Relaxed structures: I4/mmm In(101) on F-43m CuI(111)B

7 cells of In(101) on 4 of CuI(111)B, with [12-1] along [10-1]; the film is strained by −3.3% and −3.9% in the plane and +5.7% along its normal. The learned potential PET-MAD placed the film on the substrate, for up to three pairs of terminations. DFT then relaxed up to 6 Å on each side of the interface, with the rest of the substrate held and the rest of the film rigid, and the same atoms of each slab alone.

The interface (Cu28I28In35), relaxed in r2SCAN+rVV10:
91
Lattice="8.4643 0 0 4.2321 7.3303 0 0 0 50.4" pbc="T T F"
I 8.103 0.19 7.435
I 3.913 0.257 7.399
I 10.431 3.732 7.427
I 5.96 3.794 7.394
Cu 8.178 2.758 8.024
Cu 10.143 6.17 8.031
Cu 6.053 6.266 7.989
Cu 6.456 3.603 9.88
Cu 4.387 7.247 9.946
Cu 8.577 7.266 9.884
Cu 10.546 3.689 9.97
I 2.175 1.228 10.954
I 6.403 1.192 10.951
I 4.257 4.837 10.953
I 8.447 4.895 10.967
Cu 2.116 1.222 13.537
Cu 6.348 1.222 13.537
Cu 4.232 4.887 13.537
Cu 8.464 4.887 13.537
I 4.232 2.443 14.401
I 8.464 2.443 14.401
I 6.348 6.109 14.401
I 10.58 6.109 14.401
Cu 4.232 2.443 16.992
Cu 8.464 2.443 16.992
Cu 6.348 6.109 16.992
Cu 10.58 6.109 16.992
I 0 0 17.856
I 4.232 0 17.856
I 2.116 3.665 17.856
I 6.348 3.665 17.856
Cu 0 0 20.448
Cu 4.232 0 20.448
Cu 2.116 3.665 20.448
Cu 6.348 3.665 20.448
I 2.116 1.222 21.312
I 6.348 1.222 21.312
I 4.232 4.887 21.312
I 8.464 4.887 21.312
Cu 2.116 1.222 23.903
Cu 6.348 1.222 23.903
Cu 4.232 4.887 23.903
Cu 8.464 4.887 23.903
I 4.225 2.442 24.752
I 8.468 2.439 24.766
I 6.342 6.113 24.756
I 10.581 6.106 24.78
Cu 4.188 2.454 27.34
Cu 6.315 6.194 27.346
Cu 8.544 2.393 27.355
Cu 10.638 6.099 27.376
I 6.367 3.683 28.083
I 4.247 0.004 28.2
I 8.462 0.006 28.334
I 2.122 3.671 28.301
Cu 6.254 3.708 30.641
In 4.145 0.015 31.412
In 3.899 3.101 31.45
In 6.847 1.445 31.735
In 8.514 4.258 31.742
In 11.081 5.791 31.849
In 1.419 1.541 31.87
In 5.65 5.914 31.855
In 3.169 3.245 34.513
In 6.213 4.255 34.534
In 2.647 0.068 34.556
In 5.564 1.142 34.554
In 8.592 2.216 34.591
In 9.265 5.336 34.577
In 3.83 6.405 34.586
In 8.63 0.53 37.293
In 3.188 1.577 37.293
In 6.211 2.624 37.293
In 9.234 3.672 37.293
In 3.793 4.719 37.293
In 6.816 5.766 37.293
In 9.839 6.813 37.293
In 6.803 0.869 40.109
In 1.362 1.917 40.109
In 4.385 2.964 40.109
In 7.408 4.011 40.109
In 10.431 5.058 40.109
In 4.989 6.105 40.109
In 8.012 7.152 40.109
In 1.957 0.154 42.908
In 4.98 1.201 42.908
In 8.003 2.248 42.908
In 2.562 3.296 42.908
In 5.585 4.343 42.908
In 8.608 5.39 42.908
In 11.631 6.437 42.908

The strained slab of I4/mmm In(101) alone (In35), relaxed in r2SCAN+rVV10:
35
Lattice="8.4643 0 0 4.2321 7.3303 0 0 0 25.6" pbc="T T F"
In 4.506 0.06 7.413
In 7.528 1.107 7.403
In 2.088 2.154 7.408
In 5.11 3.202 7.402
In 8.134 4.248 7.411
In 11.157 5.297 7.407
In 5.716 6.343 7.405
In 2.651 0.27 10.129
In 5.675 1.32 10.127
In 8.696 2.364 10.127
In 3.257 3.412 10.127
In 6.277 4.46 10.126
In 9.303 5.506 10.13
In 3.861 6.555 10.125
In 0.641 0.591 12.802
In 3.664 1.638 12.802
In 6.687 2.685 12.802
In 9.71 3.732 12.802
In 4.268 4.779 12.802
In 7.291 5.826 12.802
In 10.314 6.874 12.802
In 7.279 0.93 15.618
In 1.837 1.977 15.618
In 4.86 3.024 15.618
In 7.883 4.071 15.618
In 10.906 5.118 15.618
In 5.465 6.166 15.618
In 8.488 7.213 15.618
In 2.432 0.214 18.417
In 5.455 1.262 18.417
In 8.478 2.309 18.417
In 3.037 3.356 18.417
In 6.06 4.403 18.417
In 9.083 5.45 18.417
In 12.106 6.497 18.417

The interface (Cu28I28In35), relaxed in r2SCAN+rVV10:
91
Lattice="8.4643 0 0 4.2321 7.3303 0 0 0 53.76" pbc="T T F"
I 8.477 0.354 7.361
Cu 8.45 0.759 9.778
I 4.232 5.561 10.662
I 8.468 5.685 10.72
I 2.073 1.968 10.807
I 6.387 1.98 10.817
Cu 10.565 4.437 11.628
Cu 4.234 0.78 11.653
Cu 6.373 4.451 11.653
Cu 4.234 4.812 13.122
Cu 2.168 1.164 13.236
Cu 6.297 1.161 13.239
Cu 8.47 4.799 13.174
I 4.232 2.443 14.273
I 8.464 2.443 14.273
I 6.348 6.109 14.273
I 10.58 6.109 14.273
Cu 4.232 2.443 16.865
Cu 8.464 2.443 16.865
Cu 6.348 6.109 16.865
Cu 10.58 6.109 16.865
I 0 0 17.729
I 4.232 0 17.729
I 2.116 3.665 17.729
I 6.348 3.665 17.729
Cu 0 0 20.321
Cu 4.232 0 20.321
Cu 2.116 3.665 20.321
Cu 6.348 3.665 20.321
I 2.116 1.222 21.184
I 6.348 1.222 21.184
I 4.232 4.887 21.184
I 8.464 4.887 21.184
Cu 2.116 1.222 23.776
Cu 6.348 1.222 23.776
Cu 4.232 4.887 23.776
Cu 8.464 4.887 23.776
I 4.232 2.443 24.64
I 8.464 2.443 24.64
I 6.348 6.109 24.64
I 10.58 6.109 24.64
Cu 4.276 2.465 27.217
Cu 8.443 2.465 27.217
Cu 6.365 6.068 27.217
Cu 10.592 6.113 27.297
I 0.043 0.017 28.056
I 4.21 0.018 28.064
I 2.123 3.632 28.06
I 6.357 3.663 28.102
Cu 10.59 4.622 30.414
Cu 9.311 6.844 30.414
Cu 11.868 6.834 30.399
Cu 6.365 3.655 30.674
I 6.366 1.282 31.703
I 4.308 4.841 31.694
I 8.414 4.846 31.699
In 8.754 1.645 35.19
In 3.312 2.69 35.163
In 6.327 3.736 35.201
In 6.937 6.869 35.2
In 5.714 0.576 35.283
In 9.36 4.769 35.324
In 3.899 5.85 35.286
In 3.805 0.677 37.961
In 6.856 1.725 37.964
In 9.87 2.758 37.957
In 4.421 3.807 37.951
In 7.433 4.861 37.972
In 10.466 5.908 38.026
In 5.042 6.963 37.968
In 1.563 0.947 40.664
In 4.586 1.994 40.664
In 7.609 3.041 40.664
In 10.632 4.089 40.664
In 5.19 5.136 40.664
In 8.213 6.183 40.664
In 11.236 7.23 40.664
In 5.178 0.239 43.48
In 8.2 1.286 43.48
In 2.759 2.333 43.48
In 5.782 3.381 43.48
In 8.805 4.428 43.48
In 3.364 5.475 43.48
In 6.387 6.522 43.48
In 3.354 0.571 46.279
In 6.377 1.618 46.279
In 9.4 2.665 46.279
In 3.959 3.712 46.279
In 6.982 4.76 46.279
In 10.005 5.807 46.279
In 4.564 6.854 46.279
